Relaxed surfaces of InSe (Pnnm)

Miller indices refer to the conventional cell with roughly a = 4.7 Å, b = 11.1 Å, c = 4.1 Å. A slab's termination, or an adsorbate's site, needn't be the most stable one. Unless it was free, the lattice is the bulk crystal's, which may come from another functional.

A (100) slab (12 In and 12 Se atoms), relaxed in r2SCAN+rVV10:
24
Lattice="4.1243 0 0 0 11.0744 0 0 0 30.308" pbc="T T F"
Se 2.062 1.231 6.816
In 0 1.568 8.248
Se 0 4.03 9.3
In 0 10.468 10.155
In 2.062 4.158 10.944
Se 2.062 9.126 11.268
Se 2.062 1.625 11.785
In 2.062 6.661 12.251
In 0 1.283 13.497
Se 0 7.156 13.903
Se 0 3.835 14.118
In 0 9.729 14.499
In 2.062 4.191 15.809
Se 2.062 9.372 16.19
Se 2.062 1.619 16.405
In 2.062 6.82 16.811
In 0 1.124 18.057
Se 0 7.162 18.523
Se 0 3.589 19.04
In 0 9.695 19.364
In 2.062 4.93 20.153
Se 2.062 9.567 21.008
In 2.062 7.105 22.06
Se 0 6.769 23.492

A (101) slab (16 In and 16 Se atoms), relaxed in r2SCAN+rVV10 with the first 16 atoms held:
32
Lattice="6.1812 0 0 0 11.0744 0 0 0 24.2557" pbc="T T F"
In 3.377 6.84 10.242
In 0.287 9.771 10.242
Se 3.714 1.658 10.543
Se 0.623 3.88 10.543
Se 0.732 7.195 10.641
Se 3.822 9.417 10.641
In 1.068 1.303 10.942
In 4.158 4.234 10.942
In 0.625 6.84 13.314
In 3.716 9.771 13.314
Se 0.962 1.658 13.615
Se 4.052 3.88 13.615
Se 4.161 7.195 13.713
Se 1.07 9.417 13.713
In 4.497 1.303 14.014
In 1.407 4.234 14.014
Se 0.48 1.577 7.38
Se 3.571 3.96 7.38
Se 3.684 7.263 7.588
Se 0.593 9.349 7.588
In 4.106 1.502 7.846
In 1.016 4.035 7.846
In 0.144 6.737 7.792
In 3.235 9.874 7.792
In 3.768 7.039 16.409
In 0.678 9.572 16.409
In 1.549 1.2 16.463
In 4.64 4.337 16.463
Se 4.191 1.725 16.667
Se 1.1 3.812 16.667
Se 1.213 7.115 16.876
Se 4.304 9.497 16.876

A (110) slab (12 In and 12 Se atoms), relaxed in r2SCAN+rVV10 with the first 10 atoms held:
24
Lattice="4.1243 0 0 0 11.9933 0 0 0 28.2317" pbc="T T F"
Se 2.062 5.977 11.421
Se 2.062 2.86 12.559
Se 0 8.912 12.694
In 0 6.304 13.131
In 2.062 0.71 14.1
In 2.062 9.894 14.132
In 0 4.3 15.1
Se 0 1.692 15.538
Se 2.062 7.745 15.672
Se 2.062 4.627 16.81
Se 2.062 3.583 6.979
Se 0 7.022 8.119
In 0 4.273 8.292
In 2.062 7.787 9.532
In 2.062 10.497 10.323
Se 0 0.06 10.849
In 0 2.879 10.779
Se 0 10.544 17.383
In 0 7.725 17.452
In 2.062 0.107 17.908
In 2.062 2.817 18.699
In 0 6.331 19.94
Se 0 3.583 20.113
Se 2.062 7.021 21.253

A (031) slab (40 In and 40 Se atoms), relaxed in r2SCAN+rVV10:
80
Lattice="9.208 0 0 0 16.6052 0 0 0 27.2841" pbc="T T F"
Se 0.151 1.49 7.759
Se 4.545 1.922 7.841
Se 2.245 5.02 7.813
Se 2.148 9.79 7.754
Se 6.953 10.225 7.841
Se 0.047 13.331 7.827
Se 4.395 12.775 8.046
Se 7.114 4.485 8.051
In 8.995 6.149 8.251
In 2.518 14.442 8.26
In 3.191 7.37 8.5
In 8.315 15.68 8.513
In 2.399 0.568 8.637
In 9.106 8.879 8.637
In 5.921 0.134 9.193
In 5.582 8.43 9.187
In 7.635 12.019 9.746
In 8.572 3.157 9.784
In 3.848 3.707 9.752
In 2.941 11.448 9.786
Se 6.977 6.916 10.841
Se 4.521 15.206 10.828
Se 1.997 6.986 10.866
Se 0.284 15.3 10.892
Se 2.341 1.776 10.973
Se 9.162 10.105 10.965
Se 6.829 1.702 11.136
Se 4.657 9.969 11.146
In 5.052 5.231 11.816
In 6.462 13.546 11.83
In 0.346 4.981 11.871
In 1.911 13.264 11.856
In 3.962 0.399 12.698
In 8.611 0.396 12.68
In 2.844 8.673 12.685
In 7.566 8.725 12.687
Se 2.256 3.862 13.468
Se 6.825 4 13.465
Se 0.002 12.235 13.482
Se 4.705 12.228 13.455
Se 4.489 6.871 13.812
Se 9.191 6.864 13.785
Se 2.368 15.099 13.802
Se 6.938 15.237 13.799
In 0.583 2.098 14.587
In 5.232 2.095 14.57
In 1.628 10.373 14.58
In 6.35 10.426 14.582
In 2.732 5.553 15.438
In 7.283 5.835 15.411
In 8.847 14.118 15.396
In 4.141 13.868 15.451
Se 2.364 0.792 16.132
Se 4.536 9.13 16.122
Se 6.852 0.718 16.294
Se 0.031 8.993 16.303
Se 8.909 3.799 16.376
Se 4.672 3.893 16.439
Se 7.196 12.113 16.401
Se 2.217 12.183 16.427
In 1.558 7.08 17.521
In 6.252 7.651 17.481
In 5.345 15.392 17.515
In 0.621 15.941 17.484
In 3.272 2.36 18.074
In 3.612 10.669 18.081
In 6.795 1.925 18.63
In 0.087 10.219 18.631
In 0.878 3.419 18.754
In 6.002 11.729 18.767
In 6.675 4.656 19.007
In 0.198 12.95 19.016
Se 4.799 6.324 19.221
Se 2.079 14.613 19.216
Se 4.648 0.572 19.426
Se 9.146 5.768 19.441
Se 2.241 8.873 19.427
Se 9.042 1.004 19.508
Se 7.045 9.309 19.513
Se 6.948 14.078 19.454

A (001) slab (24 In and 24 Se atoms), relaxed in r2SCAN+rVV10:
48
Lattice="9.208 0 0 4.604 11.0744 0 0 0 26.713" pbc="T T F"
Se 2.426 1.578 7.24
Se 11.386 9.496 7.24
In 2.239 4.13 7.774
In 11.573 6.945 7.774
Se 8.963 3.701 8.905
Se 4.849 7.374 8.905
In 0.595 1.257 9.181
In 13.217 9.817 9.181
Se 4.487 3.991 9.309
Se 9.325 7.083 9.309
In 4.32 1.375 9.371
In 9.492 9.7 9.371
In 7.439 4.218 11.106
In 6.373 6.856 11.106
Se 6.71 1.684 11.163
Se 7.102 9.391 11.163
Se 2.27 1.687 11.316
Se 11.542 9.388 11.316
In 2.921 4.284 11.471
In 10.891 6.791 11.471
Se 9.172 3.862 13.194
Se 4.64 7.212 13.194
In 5.15 1.296 13.269
In 8.662 9.779 13.269
In 0.546 1.296 13.444
In 13.266 9.779 13.444
Se 4.568 3.862 13.519
Se 9.244 7.212 13.519
In 7.525 4.284 15.242
In 6.287 6.791 15.242
Se 6.874 1.687 15.396
Se 6.938 9.388 15.396
Se 2.106 1.684 15.55
Se 11.706 9.391 15.55
In 2.835 4.218 15.607
In 10.976 6.856 15.607
In 8.924 1.375 17.342
In 4.888 9.7 17.342
Se 9.091 3.991 17.404
Se 4.721 7.083 17.404
In 5.199 1.257 17.532
In 8.613 9.817 17.532
Se 4.359 3.701 17.808
Se 9.453 7.374 17.808
In 6.843 4.13 18.939
In 6.969 6.945 18.939
Se 7.03 1.578 19.473
Se 6.782 9.496 19.473
